Relaxed structures: Rh6NiAl5

In Rh6NiAl5, one Al atom in 15 (site 1 of 3) was replaced by Ge, In or Sn. All runs used one cell of 36 atoms, in which the atoms and the lattice relaxed.

Rh6NiAl5 (started in Cmmm), spin-polarized, relaxed in r2SCAN (doubtful):
{"group": "C2/m", "cell": {"a": 4.207, "b": 12.587, "c": 5.928, "beta": 90.01}, "sites": [["Al", "2c", 0, 0, 0.5], ["Al", "4g", 0, 0.3363, 0], ["Al", "4h", 0, 0.3332, 0.5], ["Ni", "2a", 0, 0, 0], ["Rh", "4i", 0, 0.5, 0.7483], ["Rh", "8j", 0, 0.1677, 0.7494]]}

Ge substituting for Al (site 1 of 3) in Rh6NiAl5 (Cmmm), 1 in 15, spin-polarized, relaxed in PBEsol:
{"group": "C2/m", "cell": {"a": 12.546, "b": 12.564, "c": 7.253, "beta": 125.2}, "sites": [["Al", "4g", 0, 0.1668, 0], ["Al", "4h", 0, 0.3381, 0.5], ["Al", "4i", 0.167, 0, 0.9998], ["Al", "8j", 0.1666, 0.1622, 0.5], ["Al", "8j", 0.1685, 0.3314, 0.0002], ["Ge", "2b", 0, 0.5, 0], ["Ni", "2c", 0, 0, 0.5], ["Ni", "4i", 0.1679, 0.5, 0.5068], ["Rh", "4i", 0.0822, 0, 0.2471], ["Rh", "4i", 0.0832, 0.5, 0.7561], ["Rh", "4i", 0.2468, 0.5, 0.2461], ["Rh", "8j", 0.0827, 0.1676, 0.7489], ["Rh", "8j", 0.0829, 0.3335, 0.2488], ["Rh", "8j", 0.2499, 0.3321, 0.7488]]}

Ge substituting for Al (site 1 of 3) in Rh6NiAl5 (Cmmm), 1 in 15, spin-polarized, relaxed in r2SCAN (doubtful):
{"group": "C2/m", "cell": {"a": 12.587, "b": 12.605, "c": 7.271, "beta": 125.17}, "sites": [["Al", "4g", 0, 0.1634, 0], ["Al", "4h", 0, 0.3333, 0.5], ["Al", "4i", 0.1669, 0.5, 0.8341], ["Al", "8j", 0.1666, 0.3367, 0.333], ["Al", "8j", 0.1685, 0.1686, 0.8371], ["Ge", "2c", 0, 0, 0.5], ["Ni", "2b", 0, 0.5, 0], ["Ni", "4i", 0.1683, 0, 0.3298], ["Rh", "4i", 0.0824, 0.5, 0.417], ["Rh", "4i", 0.0827, 0, 0.9112], ["Rh", "4i", 0.2468, 0, 0.7475], ["Rh", "8j", 0.0826, 0.1668, 0.4174], ["Rh", "8j", 0.083, 0.3324, 0.9161], ["Rh", "8j", 0.2498, 0.3321, 0.7493]]}

In substituting for Al (site 1 of 3) in Rh6NiAl5 (Cmmm), 1 in 15, spin-polarized, relaxed in PBEsol:
{"group": "C2/m", "cell": {"a": 12.562, "b": 12.639, "c": 7.264, "beta": 124.9}, "sites": [["Al", "4g", 0, 0.1643, 0], ["Al", "4h", 0, 0.3344, 0.5], ["Al", "4i", 0.1658, 0.5, 0.8297], ["Al", "8j", 0.1668, 0.3379, 0.3327], ["Al", "8j", 0.1674, 0.168, 0.8354], ["In", "2c", 0, 0, 0.5], ["Ni", "2b", 0, 0.5, 0], ["Ni", "4i", 0.1672, 0, 0.338], ["Rh", "4i", 0.0827, 0.5, 0.4164], ["Rh", "4i", 0.0868, 0, 0.9289], ["Rh", "4i", 0.244, 0.5, 0.2396], ["Rh", "8j", 0.0835, 0.3331, 0.917], ["Rh", "8j", 0.0853, 0.1727, 0.4145], ["Rh", "8j", 0.2497, 0.1672, 0.2498]]}

In substituting for Al (site 1 of 3) in Rh6NiAl5 (Cmmm), 1 in 15, spin-polarized, relaxed in r2SCAN (doubtful):
{"group": "C2/m", "cell": {"a": 12.613, "b": 12.662, "c": 7.294, "beta": 124.88}, "sites": [["Al", "4g", 0, 0.1648, 0], ["Al", "4h", 0, 0.3344, 0.5], ["Al", "4i", 0.1658, 0.5, 0.8303], ["Al", "8j", 0.1668, 0.337, 0.3326], ["Al", "8j", 0.1677, 0.1681, 0.8359], ["In", "2c", 0, 0, 0.5], ["Ni", "2b", 0, 0.5, 0], ["Ni", "4i", 0.1672, 0, 0.3372], ["Rh", "4i", 0.0826, 0.5, 0.4167], ["Rh", "4i", 0.0869, 0, 0.928], ["Rh", "4i", 0.2443, 0.5, 0.2403], ["Rh", "8j", 0.0836, 0.3328, 0.9166], ["Rh", "8j", 0.0849, 0.1727, 0.4149], ["Rh", "8j", 0.2498, 0.3326, 0.7503]]}

Sn substituting for Al (site 1 of 3) in Rh6NiAl5 (Cmmm), 1 in 15, spin-polarized, relaxed in PBEsol:
{"group": "C2/m", "cell": {"a": 12.574, "b": 12.638, "c": 7.269, "beta": 124.98}, "sites": [["Al", "4g", 0, 0.164, 0], ["Al", "4h", 0, 0.3344, 0.5], ["Al", "4i", 0.1661, 0.5, 0.8297], ["Al", "8j", 0.1667, 0.3386, 0.3322], ["Al", "8j", 0.1685, 0.1691, 0.8379], ["Ni", "2b", 0, 0.5, 0], ["Ni", "4i", 0.1683, 0, 0.337], ["Rh", "4i", 0.0822, 0.5, 0.4161], ["Rh", "4i", 0.086, 0, 0.9251], ["Rh", "4i", 0.2463, 0.5, 0.2407], ["Rh", "8j", 0.0832, 0.3331, 0.9166], ["Rh", "8j", 0.0847, 0.1717, 0.4151], ["Rh", "8j", 0.2496, 0.1676, 0.2507], ["Sn", "2c", 0, 0, 0.5]]}

Sn substituting for Al (site 1 of 3) in Rh6NiAl5 (Cmmm), 1 in 15, spin-polarized, relaxed in r2SCAN (doubtful):
{"group": "C2/m", "cell": {"a": 12.605, "b": 12.675, "c": 7.291, "beta": 124.87}, "sites": [["Al", "4g", 0, 0.1649, 0], ["Al", "4h", 0, 0.3346, 0.5], ["Al", "4i", 0.1661, 0.5, 0.8303], ["Al", "8j", 0.1666, 0.3373, 0.3322], ["Al", "8j", 0.1686, 0.1691, 0.838], ["Ni", "2b", 0, 0.5, 0], ["Ni", "4i", 0.1683, 0, 0.3361], ["Rh", "4i", 0.0824, 0.5, 0.4162], ["Rh", "4i", 0.0857, 0, 0.9245], ["Rh", "4i", 0.2463, 0.5, 0.2422], ["Rh", "8j", 0.0834, 0.3329, 0.9162], ["Rh", "8j", 0.0844, 0.1717, 0.4157], ["Rh", "8j", 0.25, 0.1677, 0.2504], ["Sn", "2c", 0, 0, 0.5]]}
